Relaxed surfaces of Ni4O7 (P3m1)

Miller indices refer to the conventional cell with roughly a = 5.6 Å, c = 4.5 Å. A slab's termination, or an adsorbate's site, needn't be the most stable one. Unless it was free, the lattice is the bulk crystal's, which may come from another functional.

A (0001) slab (24 Ni and 42 O atoms), relaxed in r2SCAN with the first 22 atoms held:
66
Lattice="5.5431 0 0 0 9.6461 0 0 0 24.8041" pbc="T T F"
O 0 1.564 11.425
O 1.386 3.969 11.429
O 4.157 3.969 11.429
O 2.772 6.387 11.425
O 1.385 8.792 11.429
O 4.158 8.792 11.429
Ni 1.377 2.377 12.385
Ni 4.166 2.377 12.385
Ni 0 4.783 12.372
Ni 2.772 4.782 12.361
Ni 1.394 7.2 12.385
Ni 4.149 7.2 12.385
Ni 0 9.605 12.361
Ni 2.772 9.606 12.372
O 1.416 0.784 13.272
O 4.127 0.784 13.272
O 2.772 3.145 13.281
O 1.356 5.607 13.272
O 4.187 5.607 13.272
O 0 7.968 13.281
O 0 3.129 13.379
O 2.772 7.952 13.379
O 0 1.607 6.986
O 1.388 4.013 6.992
O 4.155 4.013 6.992
O 2.772 6.43 6.986
O 1.384 8.836 6.992
O 4.16 8.836 6.992
Ni 0 0.002 7.927
Ni 2.772 0.002 7.94
Ni 0 4.825 7.94
Ni 2.772 4.825 7.927
Ni 1.377 2.421 7.952
Ni 4.166 2.421 7.952
Ni 1.394 7.244 7.952
Ni 4.149 7.244 7.952
O 1.415 0.827 8.838
O 4.128 0.827 8.838
O 2.772 3.189 8.847
O 1.356 5.65 8.838
O 4.187 5.65 8.838
O 0 8.012 8.847
O 0 3.173 8.947
O 2.772 7.996 8.947
O 0 1.527 15.857
O 1.383 3.926 15.861
O 4.16 3.926 15.861
O 2.772 6.35 15.857
O 1.389 8.749 15.861
O 4.155 8.749 15.861
Ni 1.378 2.335 16.822
Ni 4.166 2.335 16.822
Ni 0 4.742 16.808
Ni 2.772 4.741 16.787
Ni 1.394 7.158 16.822
Ni 4.149 7.158 16.822
Ni 0 9.564 16.787
Ni 2.772 9.565 16.808
O 1.41 0.739 17.703
O 4.133 0.739 17.703
O 2.772 3.111 17.713
O 1.362 5.562 17.703
O 4.181 5.562 17.703
O 0 7.935 17.713
O 0 3.088 17.814
O 2.772 7.911 17.814

A (11-20) slab (32 Ni and 56 O atoms), relaxed in r2SCAN:
88
Lattice="8.8704 0 0 0.095 9.6456 0 0 0 25.1265" pbc="T T F"
O 3.858 5.688 6.927
O 8.293 5.688 6.927
O 0.677 8.894 6.907
O 5.112 8.894 6.907
Ni 0.084 7.293 7.05
Ni 4.519 7.293 7.05
O 0.601 1.653 8.256
O 5.036 1.653 8.256
Ni 4.377 0.011 8.43
Ni 8.812 0.011 8.43
Ni 0.073 4.893 8.367
Ni 4.508 4.893 8.367
O 1.173 6.46 8.37
O 5.608 6.46 8.37
O 3.532 8.04 8.48
O 7.967 8.04 8.48
O 0.916 3.963 9.66
O 5.351 3.963 9.66
Ni 4.438 2.361 9.773
Ni 8.873 2.361 9.773
O 3.558 5.639 9.793
O 7.994 5.639 9.793
Ni 0.117 7.213 9.783
Ni 4.552 7.213 9.783
O 3.482 0.78 9.86
O 7.917 0.78 9.86
O 1.017 8.79 9.851
O 5.452 8.79 9.851
O 1.058 1.623 11.207
O 5.493 1.623 11.207
O 3.56 3.206 11.199
O 7.995 3.206 11.199
Ni 0.078 4.799 11.154
Ni 4.513 4.799 11.154
O 1.019 6.427 11.169
O 5.454 6.427 11.169
Ni 0.137 9.618 11.201
Ni 4.572 9.618 11.201
Ni 0.092 2.38 12.547
Ni 4.527 2.38 12.547
O 3.6 5.624 12.538
O 8.035 5.624 12.538
O 3.552 0.801 12.589
O 7.987 0.801 12.589
O 0.997 3.966 12.564
O 5.432 3.966 12.564
Ni 0.14 7.203 12.579
Ni 4.575 7.203 12.579
O 1.045 8.789 12.562
O 5.48 8.789 12.562
Ni 0.09 4.796 13.925
Ni 4.525 4.796 13.925
O 1.105 6.446 13.92
O 5.54 6.446 13.92
O 3.607 8.028 13.927
O 8.042 8.028 13.927
O 0.972 1.604 13.958
O 5.407 1.604 13.958
Ni 0.125 9.622 13.972
Ni 4.561 9.622 13.972
O 3.511 0.817 15.333
O 7.946 0.817 15.333
Ni 0.069 2.391 15.344
Ni 4.504 2.391 15.344
O 0.97 3.967 15.275
O 5.405 3.967 15.275
O 3.529 5.602 15.267
O 7.965 5.602 15.267
Ni 4.486 7.184 15.354
Ni 8.921 7.184 15.354
O 0.963 8.786 15.466
O 5.399 8.786 15.466
O 3.484 3.217 16.646
O 7.919 3.217 16.646
Ni 4.424 4.834 16.697
Ni 8.859 4.834 16.697
Ni 0.025 0.07 16.76
Ni 4.46 0.07 16.76
O 1.126 1.637 16.757
O 5.561 1.637 16.757
O 0.649 6.476 16.871
O 5.084 6.476 16.871
Ni 0.037 2.47 18.076
Ni 4.472 2.47 18.076
O 3.81 0.866 18.2
O 8.246 0.866 18.2
O 0.629 4.071 18.219
O 5.064 4.071 18.219

A (10-12) slab (48 Ni and 84 O atoms), relaxed in r2SCAN with the first 44 atoms held:
132
Lattice="10.5663 0 0 -0.0012 11.1253 0 0 0 25.4155" pbc="T T F"
O 6.212 2.75 11.025
O 6.212 8.313 11.025
Ni 4.363 2.764 11.197
Ni 4.343 5.547 11.214
Ni 4.363 8.327 11.197
Ni 4.343 11.11 11.214
O 2.493 2.774 11.336
O 2.493 8.337 11.336
O 2.502 5.513 11.458
O 2.501 11.076 11.458
O 8.393 1.356 12.029
O 8.394 4.132 12.034
O 8.392 6.919 12.029
O 8.394 9.695 12.034
Ni 6.538 1.374 12.229
Ni 6.539 4.147 12.215
Ni 6.538 6.937 12.229
Ni 6.539 9.709 12.215
O 4.718 1.345 12.374
O 4.722 4.185 12.367
O 4.717 6.908 12.374
O 4.721 9.748 12.367
O 0.008 5.513 13.042
O 0.007 11.075 13.042
Ni 8.706 2.747 13.231
Ni 8.725 5.527 13.214
Ni 8.705 8.31 13.231
Ni 8.725 11.089 13.214
O 6.855 5.537 13.353
O 6.855 11.099 13.353
O 6.864 2.713 13.475
O 6.864 8.275 13.475
O 2.188 4.118 14.046
O 2.188 9.681 14.046
O 2.19 1.332 14.051
O 2.19 6.894 14.051
Ni 0.336 1.346 14.232
Ni 0.334 4.137 14.246
Ni 0.335 6.909 14.232
Ni 0.333 9.699 14.246
O 9.084 1.385 14.384
O 9.08 4.108 14.391
O 9.084 6.948 14.384
O 9.079 9.67 14.391
O 7.902 2.792 7.102
O 4.342 3.373 7.114
O 7.901 8.354 7.102
O 4.34 8.935 7.115
O 4.052 4.627 7.324
O 4.052 10.19 7.323
Ni 6.103 2.878 7.397
Ni 6.102 8.44 7.396
O 6.312 1.159 7.893
O 6.311 6.72 7.893
O 10.108 1.4 8.054
O 10.123 4.16 8.053
O 10.107 6.963 8.054
O 10.122 9.722 8.053
Ni 8.205 1.381 8.237
Ni 8.204 6.943 8.238
Ni 8.268 4.175 8.298
Ni 8.267 9.738 8.297
O 6.444 4.255 8.437
O 6.443 9.818 8.435
Ni 5.106 5.524 8.696
Ni 5.106 11.087 8.696
O 1.769 5.555 9.016
O 1.768 11.117 9.016
Ni 10.471 0.001 9.224
Ni 10.432 2.774 9.24
Ni 10.47 5.564 9.224
Ni 10.431 8.337 9.24
O 8.588 0.01 9.383
O 8.588 5.573 9.384
O 8.647 2.745 9.571
O 8.646 8.307 9.571
O 4.046 1.321 9.935
O 4.045 6.883 9.935
O 4.044 4.2 9.969
O 4.043 9.763 9.969
Ni 2.135 1.368 10.206
Ni 2.132 4.164 10.193
Ni 2.134 6.931 10.206
Ni 2.131 9.727 10.194
O 0.313 1.422 10.386
O 0.313 4.128 10.38
O 0.312 6.984 10.386
O 0.312 9.691 10.38
O 4.381 2.753 15.036
O 4.379 8.315 15.036
Ni 2.55 2.729 15.242
Ni 2.549 8.292 15.243
Ni 2.506 5.515 15.26
Ni 2.506 11.077 15.26
O 0.626 2.704 15.428
O 0.624 8.266 15.429
O 0.551 0.034 15.672
O 0.55 5.597 15.672
O 6.524 4.204 15.842
O 6.523 9.766 15.842
O 6.612 6.953 16.049
O 6.613 1.39 16.051
Ni 4.753 1.372 16.24
Ni 4.758 4.129 16.232
Ni 4.752 6.934 16.239
Ni 4.756 9.692 16.232
O 2.935 1.319 16.404
O 2.919 4.14 16.417
O 2.934 6.881 16.404
O 2.917 9.702 16.417
Ni 9.974 1.422 16.537
Ni 9.973 6.986 16.535
O 8.773 2.786 16.856
O 8.771 8.348 16.857
Ni 6.962 2.805 17.121
Ni 6.959 8.366 17.12
Ni 6.982 0.016 17.171
Ni 6.983 5.58 17.168
O 8.847 0.253 17.416
O 5.105 5.525 17.353
O 8.848 5.816 17.412
O 5.103 11.088 17.354
O 5.173 2.83 17.475
O 5.171 8.392 17.475
Ni 9.195 4.122 17.928
Ni 9.191 9.682 17.93
O 0.415 2.023 18.138
O 0.416 7.587 18.135
O 7.376 4.184 18.309
O 7.373 9.744 18.31
O 0.091 3.192 18.559
O 0.094 8.757 18.555

A (01-12) slab (48 Ni and 84 O atoms), relaxed in r2SCAN with the first 52 atoms held:
132
Lattice="10.6061 0 0 0.0806 11.125 0 0 0 26.0577" pbc="T T F"
O 5.129 1.407 11.01
O 5.154 4.194 11.011
O 9.535 5.558 11.029
O 5.169 6.97 11.01
O 5.194 9.757 11.011
O 9.576 11.121 11.029
O 9.614 2.819 11.101
O 9.654 8.382 11.101
Ni 6.257 2.791 11.525
Ni 6.297 8.354 11.525
Ni 6.237 0.008 11.551
Ni 6.277 5.571 11.551
O 2.94 0.029 12.017
O 7.369 1.362 12.012
O 7.392 4.202 12.02
O 2.98 5.591 12.017
O 7.41 6.925 12.012
O 7.433 9.765 12.02
Ni 4.088 4.187 12.54
Ni 4.128 9.749 12.54
Ni 4.077 1.397 12.55
Ni 4.118 6.959 12.55
O 0.768 1.425 13.021
O 5.149 2.789 13.038
O 0.783 4.201 13.019
O 0.808 6.987 13.021
O 5.19 8.352 13.038
O 0.823 9.763 13.019
O 5.228 0.05 13.111
O 5.268 5.612 13.111
Ni 1.871 0.022 13.535
Ni 1.911 5.585 13.535
Ni 1.891 2.802 13.561
Ni 1.932 8.364 13.561
O 3.007 1.433 14.029
O 9.2 2.822 14.026
O 3.024 4.156 14.021
O 3.047 6.996 14.029
O 9.241 8.385 14.026
O 3.064 9.718 14.021
Ni 10.308 1.418 14.55
Ni 10.348 6.98 14.55
Ni 10.338 4.19 14.56
Ni 10.378 9.753 14.56
O 0.763 0.02 15.048
O 7.003 1.432 15.029
O 7.029 4.218 15.031
O 0.804 5.583 15.048
O 7.044 6.994 15.029
O 7.069 9.781 15.031
O 0.882 2.843 15.12
O 0.923 8.406 15.12
O 2.843 1.462 6.667
O 3.026 4.154 6.734
O 2.882 7.025 6.666
O 3.067 9.717 6.734
O 5.434 1.446 6.794
O 5.474 7.009 6.793
Ni 4.084 2.723 7.001
Ni 4.125 8.285 7.001
Ni 4.1 0.036 7.135
Ni 4.139 5.599 7.134
O 6.404 2.326 7.382
O 5.767 3.514 7.391
O 6.444 7.887 7.381
O 5.808 9.075 7.392
O 0.929 0.001 7.909
O 0.969 5.563 7.909
Ni 2.075 1.386 8.357
Ni 2.122 4.169 8.367
Ni 2.115 6.948 8.357
Ni 2.162 9.732 8.367
O 3.279 0.064 8.832
O 3.199 2.756 8.769
O 3.319 5.626 8.831
O 3.239 8.318 8.769
O 9.46 1.397 8.989
O 9.474 4.176 8.987
O 9.5 6.96 8.989
O 9.514 9.739 8.987
Ni 10.611 2.777 9.495
Ni 10.612 5.559 9.482
Ni 10.651 8.339 9.494
Ni 10.653 11.121 9.482
O 1.131 1.401 9.925
O 1.151 4.135 9.913
O 1.171 6.963 9.925
O 1.191 9.697 9.913
O 7.32 2.8 10.008
O 7.36 8.362 10.008
Ni 8.434 1.395 10.536
Ni 8.464 4.164 10.545
Ni 8.474 6.958 10.536
Ni 8.504 9.727 10.545
Ni 8.1 0.037 15.613
Ni 8.121 2.827 15.555
Ni 8.14 5.6 15.613
Ni 8.161 8.389 15.555
O 4.84 0.073 15.913
O 4.881 5.636 15.913
O 9.292 1.402 16.07
O 9.263 4.228 16.058
O 9.333 6.964 16.07
O 9.304 9.791 16.058
Ni 5.922 1.411 16.53
Ni 5.922 4.237 16.527
Ni 5.963 6.974 16.53
Ni 5.963 9.8 16.527
Ni 0.696 1.528 16.835
Ni 0.736 7.091 16.835
O 6.979 2.828 17.047
O 7.019 8.391 17.047
O 6.983 0.131 17.207
O 2.541 1.524 17.175
O 2.478 4.261 17.192
O 7.023 5.694 17.207
O 2.582 7.086 17.175
O 2.518 9.824 17.193
Ni 3.628 0.09 17.485
Ni 3.624 2.862 17.54
Ni 3.668 5.652 17.485
Ni 3.664 8.425 17.54
O 4.779 1.491 17.949
Ni 0.826 4.306 17.873
O 4.819 7.053 17.949
Ni 0.866 9.869 17.873
O 4.746 4.201 17.956
O 4.787 9.763 17.956
O 0.399 0.317 18.138
O 0.265 2.767 18.083
O 0.44 5.88 18.138
O 0.305 8.329 18.083
